Relaxed point defects in BiAlO3 (R3c)

Each is one defect in a periodic cell, named by the atoms that it adds and removes. Nearby atoms may have rearranged, and its site needn't be the most stable one. Unless it was free, the lattice is the bulk crystal's, which may come from another functional.

One Bi vacancy (Al16Bi15O48, net moment 3 μB), relaxed in r2SCAN:
79
Lattice="5.3726 9.3057 0 0 -18.6114 0 0 6.2038 -8.905" pbc="T T T"
Al 0 -6.204 -8.159
Al 2.77 -1.604 -8.155
Al 0.005 3.201 -8.155
Al 2.599 7.709 -8.155
O 2.438 -9.244 -7.209
O 1.542 -6.755 -7.218
O 1.414 -2.572 -7.209
O 2.388 0.048 -7.231
O 4.125 2.042 -7.218
O 1.521 2.511 -7.209
O 5.079 4.713 -7.218
O 4.22 7.214 -7.231
O 4.137 11.349 -7.231
O 5.094 -4.708 -7.008
O 4.121 -2.058 -7.008
O 1.53 6.766 -7.008
Bi 2.8 -4.644 -6.755
Bi 5.324 -0.103 -6.755
Bi 2.622 4.747 -6.755
Bi 0 0 -6.717
Al 0 -12.408 -6.033
Al 2.674 -7.757 -5.946
Al 0.008 -3.112 -5.946
Al 2.691 1.563 -5.946
O 1.168 -8.321 -4.985
O 2.969 -6.143 -5.016
O 1.25 -4.134 -4.985
O 0.248 -1.502 -4.982
O 3.941 0.5 -5.016
O 1.177 0.966 -4.982
O 2.955 3.149 -4.985
O 3.836 5.643 -5.016
O 3.948 9.842 -4.982
O 0.264 -10.804 -4.939
O 3.852 -3.675 -4.939
O 1.257 5.174 -4.939
Bi 2.641 -10.867 -4.505
Bi 0 -6.204 -4.523
Bi 2.718 -1.585 -4.505
Bi 0.014 3.146 -4.505
Al 2.682 -4.671 -3.715
Al 0 0 -3.677
Al 5.359 0.012 -3.715
Al 2.704 4.658 -3.715
O 2.439 -12.341 -2.753
O 1.433 -5.708 -2.791
O 4.211 -5.247 -2.753
O 4.095 -1.023 -2.753
O 5.085 1.613 -2.791
O 4.226 4.095 -2.791
O 1.492 -9.866 -2.748
O 5.164 -7.694 -2.747
O 2.425 -3.081 -2.748
O 1.5 -0.626 -2.747
O 1.456 3.641 -2.748
O 4.081 8.319 -2.747
Bi 0 -12.408 -2.268
Bi 2.745 -7.827 -2.219
Bi 0.033 -3.015 -2.219
Bi 2.595 1.536 -2.219
Al 0 -6.204 -1.53
Al 0.004 -15.553 -1.441
Al 2.722 -10.831 -1.441
Al 2.647 -1.533 -1.441
O 1.241 -7.217 -0.556
O 0.257 -4.622 -0.556
O 3.874 2.533 -0.556
O 0.267 -13.903 -0.533
O 1.161 -11.429 -0.533
O 2.843 -9.24 -0.51
O 3.852 -6.762 -0.492
O 3.944 -2.586 -0.533
O 1.207 -2.224 -0.51
O 2.963 0.045 -0.492
O 1.322 2.157 -0.51
O 3.93 6.717 -0.492
Bi 0.055 -9.267 -0.061
Bi 2.625 -4.625 -0.061
Bi 2.693 4.586 -0.061
